Relaxed point defects in Mn5GeSi2 (Amm2)

Each is one defect in a periodic cell, named by the atoms that it adds and removes. Nearby atoms may have rearranged, and its site needn't be the most stable one. Unless it was free, the lattice is the bulk crystal's, which may come from another functional.

One interstitial H atom (Ge6HMn30Si12, net moment 85.8 μB), relaxed in r2SCAN with the lattice free:
49
Lattice="4.8826 6.0825 3.5206 0 -12.1649 0 14.645 0 0.0038" pbc="T T T"
Mn 4.865 -0.003 0.015
Mn 9.747 -0.003 0.028
Mn 14.63 -0.003 0.022
Ge 4.872 -9.734 0.361
Ge 9.745 -9.744 0.368
Ge 14.621 -9.746 0.37
Ge 4.872 -2.436 0.361
Ge 9.745 -2.427 0.368
Ge 14.621 -2.425 0.37
Mn 2.425 -1.477 0.91
Mn 7.305 -1.473 0.914
Mn 12.186 -1.467 0.918
Mn 2.425 1.472 0.91
Mn 7.305 1.467 0.914
Mn 12.186 1.461 0.918
Si 4.861 -6.085 1.069
Si 9.734 -6.085 1.068
Si 14.631 -6.085 1.084
Mn 3.627 -8.096 1.753
Mn 6.098 -8.093 1.758
Mn 8.509 -8.091 1.758
Mn 10.979 -8.086 1.756
Mn 13.391 -8.092 1.754
Mn 15.861 -8.093 1.752
Mn 3.627 -4.074 1.753
Mn 6.098 -4.078 1.758
Mn 8.509 -4.079 1.758
Mn 10.979 -4.085 1.756
Mn 13.391 -4.079 1.754
Mn 15.861 -4.078 1.752
H 3.66 -0.003 1.779
Si 7.298 -6.085 2.469
Si 12.195 -6.085 2.483
Si 17.069 -6.085 2.482
Mn 4.86 -1.444 2.646
Mn 9.743 -1.438 2.642
Mn 14.627 -1.443 2.646
Mn 4.86 1.438 2.646
Mn 9.743 1.432 2.642
Mn 14.627 1.437 2.646
Si 7.309 -2.42 3.154
Si 12.186 -2.422 3.157
Si 17.058 -2.434 3.165
Si 7.309 2.414 3.154
Si 12.186 2.416 3.157
Si 17.058 2.428 3.165
Mn 7.304 -0.003 3.499
Mn 12.183 -0.003 3.495
Mn 17.065 -0.003 3.506

One interstitial B atom (BGe8Mn40Si16, net moment 112.9 μB), relaxed in r2SCAN with the lattice free:
65
Lattice="4.8848 0 7.0243 0 -12.1894 0 0.0002 24.3788 -14.0487" pbc="T T T"
Mn 0.006 12.188 -14.006
Si 0.023 18.282 -12.977
Ge 0.007 8.524 -10.173
Ge 0.007 15.851 -10.173
Mn 2.448 16.814 -9.625
Mn 2.448 19.75 -9.625
Mn 1.236 10.191 -8.793
Mn 1.236 14.184 -8.793
Mn 3.649 14.202 -8.788
Mn 3.649 22.363 -8.788
Si 2.46 12.188 -8.072
Mn 0.004 4.647 -7.899
Mn 0.004 7.539 -7.899
Si 2.445 8.515 -7.391
Si 2.445 15.86 -7.391
Mn 2.455 18.282 -7.054
Mn 0.023 -0.002 -6.988
Ge 4.871 14.631 -6.665
Ge 4.871 21.934 -6.665
Mn 2.434 10.712 -6.121
Mn 2.434 13.663 -6.121
Si 0.02 6.093 -5.959
Mn 1.238 4.075 -5.275
Mn 1.238 8.111 -5.275
Mn 3.65 8.089 -5.272
Mn 3.65 16.286 -5.272
Si 2.426 6.093 -4.548
Mn 0.011 -1.446 -4.379
Mn 0.011 1.442 -4.379
Mn 4.875 10.744 -4.383
Mn 4.875 13.631 -4.383
Si 2.451 2.418 -3.878
Si 2.451 9.768 -3.878
Mn 4.871 6.093 -3.476
Mn 2.426 12.188 -3.548
Ge 0.003 -3.668 -3.144
Ge 0.003 3.665 -3.144
Mn 2.444 4.616 -2.601
Mn 2.444 7.57 -2.601
Si 4.86 12.188 -2.43
Mn 1.236 -1.999 -1.753
Mn 1.236 1.995 -1.753
Mn 3.649 2.019 -1.764
Mn 3.649 10.167 -1.764
Si 2.47 -0.002 -1.054
Mn 0 -7.531 -0.876
Mn 0 -4.662 -0.876
Si 2.44 -3.668 -0.36
Si 2.44 3.665 -0.36
Mn 2.457 6.093 -0.036
Ge 4.877 2.424 0.368
Ge 4.877 9.762 0.368
Mn 2.45 -1.478 0.907
Mn 2.45 1.475 0.907
Mn 1.238 -8.123 1.749
Mn 1.238 -4.07 1.749
Mn 3.652 -4.102 1.75
Mn 3.652 4.099 1.75
B 1.229 -0.002 1.761
Si 2.42 -6.096 2.471
Si 2.45 -9.755 3.152
Si 2.45 -2.438 3.152
Mn 4.872 -6.096 3.54
Mn 2.452 -0.002 3.476
Si 4.869 -0.002 4.593

One interstitial C atom (CGe8Mn40Si16, net moment 112.8 μB), relaxed in r2SCAN with the lattice free:
65
Lattice="-4.881 0 7.0234 0 -12.1835 0 -0.0009 24.367 14.0462" pbc="T T T"
Ge -0.036 -9.729 0.351
Ge -0.036 -2.458 0.351
Mn -0.02 6.09 3.55
Mn -2.436 -7.57 4.424
Mn -2.436 -4.617 4.424
Si -0.064 -0.002 4.606
Mn -3.647 -10.2 5.277
Mn -3.647 -1.987 5.277
Mn -1.236 -2.031 5.258
Mn -1.236 2.028 5.258
Si -2.376 -0.002 5.953
Si -2.439 -3.656 6.668
Si -2.439 3.653 6.668
Mn -2.421 -6.094 6.987
Mn -4.827 -0.002 7.102
Ge -0.019 2.421 7.391
Ge -0.019 9.759 7.391
Mn -2.474 -1.435 7.956
Mn -2.474 1.431 7.956
Si -4.854 -6.094 8.097
Mn -3.644 -4.059 8.773
C -3.659 -0.002 8.784
Mn -3.644 4.056 8.773
Mn -1.231 4.102 8.771
Mn -1.231 8.078 8.771
Si -2.467 6.09 9.493
Mn -4.847 -1.407 9.644
Mn -4.847 1.404 9.644
Si -2.405 2.451 10.185
Si -2.405 9.729 10.185
Mn -2.476 -0.002 10.461
Mn -0.015 18.273 10.564
Ge -4.877 -3.653 10.891
Ge -4.877 3.65 10.891
Mn -2.44 4.628 11.45
Mn -2.44 7.552 11.45
Si -0.042 12.182 11.623
Mn -3.648 1.983 12.272
Mn -3.648 10.197 12.272
Mn -1.237 10.161 12.283
Mn -1.237 14.202 12.283
Si -2.398 12.182 12.991
Mn -4.879 4.643 13.17
Mn -4.879 7.537 13.17
Si -2.444 8.512 13.681
Si -2.444 15.852 13.681
Mn -2.428 6.09 14.015
Mn -4.844 12.182 14.086
Mn -2.45 10.709 14.949
Mn -2.45 13.654 14.949
Si -4.854 6.09 15.111
Mn -3.645 8.113 15.795
Mn -3.645 16.251 15.795
Mn -1.237 16.284 15.799
Mn -1.237 20.263 15.799
Si -2.465 18.273 16.521
Mn -4.873 10.741 16.692
Mn -4.873 13.623 16.692
Si -2.426 14.6 17.191
Si -2.426 21.947 17.191
Mn -2.469 12.182 17.516
Ge -4.873 8.517 17.926
Ge -4.873 15.846 17.926
Mn -4.876 16.845 20.191
Mn -4.876 19.702 20.191

One interstitial N atom (Ge8Mn40NSi16, net moment 113.8 μB), relaxed in r2SCAN with the lattice free:
65
Lattice="4.8821 0 7.0328 0 -12.1891 0 -0.0013 24.3783 -14.0648" pbc="T T T"
Ge 0.025 14.627 -13.664
Ge 0.025 21.968 -13.664
Mn 1.234 16.311 -12.282
Mn 1.234 20.284 -12.282
Mn 0.019 6.108 -10.491
Mn 2.446 16.84 -9.597
Mn 2.446 19.755 -9.597
Si 0.048 12.203 -9.433
Mn 1.24 10.179 -8.766
Mn 1.24 14.227 -8.766
Mn 3.652 14.19 -8.777
Mn 3.652 22.406 -8.777
Si 2.4 12.203 -8.054
Si 2.45 8.529 -7.367
Si 2.45 15.877 -7.367
Mn 2.43 6.108 -7.029
Mn 4.848 12.203 -6.959
Ge 0.044 2.481 -6.654
Ge 0.044 9.736 -6.654
Mn 2.452 10.727 -6.097
Mn 2.452 13.679 -6.097
Si 4.855 18.298 -5.935
Mn 1.241 4.121 -5.247
Mn 1.241 8.095 -5.247
Mn 3.649 8.133 -5.25
Mn 3.649 16.273 -5.25
Si 2.472 6.108 -4.521
Mn 4.878 10.757 -4.351
Mn 4.878 13.649 -4.351
Si 2.427 2.434 -3.852
Si 2.427 9.783 -3.852
Mn 0.025 -6.081 -3.451
Mn 2.477 12.203 -3.527
Ge 0.001 -3.642 -3.127
Ge 0.001 3.67 -3.127
Ge 4.875 8.534 -3.115
Ge 4.875 15.872 -3.115
Mn 2.439 4.631 -2.572
Mn 2.439 7.586 -2.572
Si 0.074 0.014 -2.38
Mn 1.24 -2.02 -1.736
Mn 1.24 2.048 -1.736
Mn 3.652 2 -1.717
Mn 3.652 10.217 -1.717
Si 2.374 0.014 -1.048
Mn 4.878 4.683 -0.85
Mn 4.878 7.534 -0.85
Mn 0.004 -7.529 -0.845
Mn 0.004 -4.633 -0.845
Si 2.441 -3.645 -0.324
Si 2.441 3.673 -0.324
Mn 2.424 -6.081 -0.001
Mn 4.839 0.014 0.096
Mn 2.479 -1.427 0.965
Mn 2.479 1.455 0.965
Si 4.858 6.108 1.105
Mn 3.649 -4.045 1.784
N 3.67 0.014 1.791
Mn 3.649 4.073 1.783
Si 2.472 -6.081 2.506
Mn 4.856 -1.397 2.659
Mn 4.856 1.425 2.659
Si 2.403 -9.71 3.203
Si 2.403 -2.451 3.203
Mn 2.476 0.014 3.485

One interstitial O atom (Ge8Mn40OSi16, net moment 115.8 μB), relaxed in r2SCAN with the lattice free:
65
Lattice="4.8924 0 7.0442 0 -12.2096 0 0.0017 24.4191 -14.0897" pbc="T T T"
Mn 1.236 16.336 -12.306
Mn 1.236 20.32 -12.306
Mn 0.008 10.77 -11.412
Mn 0.008 13.676 -11.412
Mn 0.019 6.119 -10.514
Mn 2.419 12.223 -10.544
Mn 2.447 16.869 -9.614
Mn 2.447 19.788 -9.614
Si 0.015 12.223 -9.473
Mn 1.244 10.207 -8.78
Mn 1.244 14.24 -8.78
Mn 3.662 14.221 -8.802
Mn 3.662 22.435 -8.802
Si 2.447 12.223 -8.051
Mn 0.005 4.689 -7.896
Mn 0.005 7.548 -7.896
Si 2.453 8.543 -7.38
Si 2.453 15.904 -7.38
Mn 2.437 6.119 -7.036
Mn 0.038 12.223 -7.013
Mn 4.886 12.223 -6.958
Ge 0.035 2.484 -6.662
Ge 0.035 9.754 -6.662
Ge 4.89 14.66 -6.649
Ge 4.89 21.997 -6.649
Mn 2.45 10.741 -6.101
Mn 2.45 13.706 -6.101
Si 4.874 18.328 -5.945
Mn 1.245 4.125 -5.253
Mn 1.245 8.112 -5.253
Mn 3.658 8.135 -5.258
Mn 3.658 16.312 -5.258
Si 2.47 6.119 -4.529
Mn 0.051 -1.453 -4.348
Mn 0.051 1.481 -4.348
Si 2.458 2.444 -3.854
Si 2.458 9.793 -3.854
Mn 0.015 -6.091 -3.467
Mn 2.469 12.223 -3.543
Ge 4.89 8.549 -3.121
Ge 4.89 15.898 -3.121
Mn 2.446 4.643 -2.58
Mn 2.446 7.595 -2.58
Si 0.066 0.014 -2.375
Mn 1.243 -2.03 -1.737
Mn 3.659 2.011 -1.715
Mn 1.243 2.058 -1.737
Mn 3.659 10.227 -1.715
Si 2.388 0.014 -1.057
Mn 0.003 -7.535 -0.843
Mn 0.003 -4.647 -0.843
Si 2.448 -3.674 -0.335
Si 2.448 3.702 -0.335
Mn 2.44 -6.091 0.007
Mn 2.422 -1.491 0.928
Mn 2.422 1.519 0.928
Si 4.874 6.119 1.104
Mn 3.656 -4.058 1.787
O 3.685 0.014 1.79
Mn 3.656 4.086 1.787
Si 2.469 -6.091 2.511
Si 2.413 -9.724 3.206
Si 2.413 -2.458 3.206
Ge 4.891 -3.671 3.923
Ge 4.891 3.699 3.923

One interstitial Al atom (AlGe8Mn40Si16, net moment 113.5 μB), relaxed in r2SCAN with the lattice free:
65
Lattice="-4.9108 0 7.0529 0 -12.2387 0 0.0152 24.4773 14.1162" pbc="T T T"
Ge 0.001 -9.809 0.44
Ge 0.001 -2.432 0.44
Mn -1.227 -8.133 1.822
Mn -1.227 -4.109 1.822
Mn -0.162 -1.557 2.795
Mn -0.162 1.554 2.795
Mn -2.46 -0.002 3.579
Mn -0.001 6.118 3.601
Mn -2.452 -7.581 4.496
Mn -2.452 -4.661 4.496
Mn -3.653 -10.221 5.368
Mn -3.653 -2.021 5.368
Mn -1.227 -2.024 5.354
Mn -1.227 2.021 5.354
Si -2.444 -0.002 6.095
Si -2.444 -3.729 6.731
Si -2.444 3.726 6.731
Mn -2.421 6.118 7.091
Mn -0.027 12.237 7.184
Mn -2.3 -1.631 7.948
Mn -2.3 1.627 7.948
Si -4.883 -6.121 8.18
Mn -3.648 -4.093 8.867
Si -3.643 -0.002 8.889
Mn -3.648 4.089 8.867
Mn -1.218 4.115 8.864
Mn -1.218 8.12 8.864
Si -2.451 6.118 9.599
Si -2.429 2.427 10.26
Si -2.429 9.808 10.26
Mn -2.216 12.237 10.67
Ge -4.902 -3.728 11.02
Ge -4.902 3.725 11.02
Mn -2.429 4.64 11.553
Mn -2.429 7.595 11.553
Si -4.845 -0.002 11.731
Mn -3.658 2.073 12.357
Mn -3.658 10.162 12.357
Mn -1.206 10.193 12.387
Mn -1.206 14.282 12.387
Al -2.5 12.237 13.139
Mn -4.88 4.68 13.296
Mn -4.88 7.555 13.296
Si -2.418 8.548 13.803
Si -2.418 15.926 13.803
Mn -0.097 12.237 14.118
Mn -2.414 18.356 14.146
Ge -4.836 2.447 14.527
Ge -4.836 9.789 14.527
Mn -2.439 10.727 15.138
Mn -2.439 13.747 15.138
Si -4.87 6.118 15.241
Mn -3.638 8.13 15.934
Mn -3.638 16.344 15.934
Si -2.432 18.356 16.652
Mn -4.85 10.773 16.825
Mn -4.85 13.701 16.825
Si -2.46 14.688 17.369
Si -2.46 22.025 17.369
Mn -4.898 18.356 17.714
Ge -4.885 8.544 18.066
Ge -4.885 15.931 18.066
Si -4.865 12.237 18.777
Mn -4.887 16.908 20.351
Mn -4.887 19.805 20.351
